Relaxed structures from a DFT study of interstitial B inside the layer in free-standing monolayer 2H-WS2

They can include metastable forms and reference structures, such as a clean host or a free molecule. Learned potentials proposed many of the starting structures, and made any amorphous part.

A slab (BS72W36, charge -1), relaxed in rev-vdW-DF2:
109
Lattice="19.0394 0 0 -9.5197 16.4886 0 0 0 19" pbc="T T F"
S -1.586 4.713 7.842
S -7.816 15.504 7.842
S 4.643 15.504 7.842
S 3.183 1.822 7.931
S 6.351 1.83 7.924
S 9.516 1.829 7.924
S 12.684 1.822 7.931
S 1.584 4.591 7.931
S 4.759 4.578 7.928
S 7.934 4.58 7.925
S 11.109 4.578 7.929
S 14.283 4.591 7.931
S 3.175 7.332 7.924
S 6.348 7.327 7.925
S 9.52 7.327 7.925
S 12.692 7.331 7.924
S -3.18 7.363 7.923
S 0.008 7.363 7.923
S -4.753 10.078 7.92
S -1.586 10.086 7.92
S 1.581 10.078 7.92
S 4.757 10.072 7.924
S 7.933 10.077 7.928
S 11.11 10.072 7.924
S -6.318 12.799 7.922
S -3.163 12.818 7.92
S -0.009 12.818 7.92
S 3.146 12.798 7.923
S 6.334 12.82 7.931
S 9.532 12.82 7.93
S -4.724 15.56 7.923
S -1.586 15.564 7.92
S 1.552 15.559 7.923
S 0.01 1.836 7.967
S 15.858 1.835 7.967
S 7.934 15.563 7.968
B 17.453 0.914 9.496
W 4.768 2.742 9.5
W 7.934 2.747 9.5
W 11.099 2.742 9.5
W 1.6 2.754 9.5
W 14.267 2.754 9.5
W -1.586 3.017 9.5
W -3.158 5.542 9.5
W -0.014 5.542 9.5
W 3.173 5.504 9.5
W 6.348 5.495 9.5
W 9.52 5.495 9.5
W 12.694 5.504 9.5
W 4.761 8.243 9.5
W 7.934 8.243 9.5
W 11.107 8.243 9.5
W -4.765 8.259 9.5
W -1.586 8.268 9.5
W 1.592 8.259 9.5
W -6.334 10.978 9.499
W -3.169 10.993 9.5
W -0.003 10.993 9.5
W 3.162 10.978 9.5
W 6.339 10.987 9.5
W 9.528 10.987 9.499
W -7.885 13.729 9.5
W -4.738 13.727 9.5
W -1.586 13.735 9.5
W 1.565 13.727 9.5
W 4.712 13.728 9.5
W 7.933 13.725 9.5
W -9.285 16.353 9.5
W 6.112 16.352 9.5
W -6.312 16.452 9.5
W -3.156 16.483 9.5
W -0.017 16.483 9.5
W 3.14 16.451 9.5
S 0.009 1.835 11.034
S 15.858 1.835 11.033
S 7.933 15.562 11.033
S 3.184 1.822 11.069
S 6.352 1.829 11.076
S 9.515 1.829 11.076
S 12.684 1.822 11.069
S 1.584 4.592 11.07
S 4.759 4.578 11.071
S 7.934 4.58 11.074
S 11.109 4.578 11.072
S 14.283 4.591 11.069
S 3.175 7.332 11.076
S 6.348 7.327 11.074
S 9.52 7.327 11.074
S 12.692 7.332 11.076
S -3.18 7.363 11.077
S 0.008 7.363 11.077
S -4.754 10.079 11.08
S -1.586 10.086 11.08
S 1.581 10.078 11.08
S 4.757 10.072 11.076
S 7.934 10.077 11.071
S 11.11 10.072 11.076
S -6.318 12.799 11.077
S -3.164 12.818 11.08
S -0.009 12.818 11.08
S 3.146 12.798 11.077
S 6.334 12.82 11.069
S 9.533 12.82 11.069
S -4.724 15.559 11.077
S -1.586 15.564 11.08
S 1.552 15.559 11.077
S -1.586 4.713 11.158
S -7.816 15.504 11.158
S 4.643 15.504 11.158
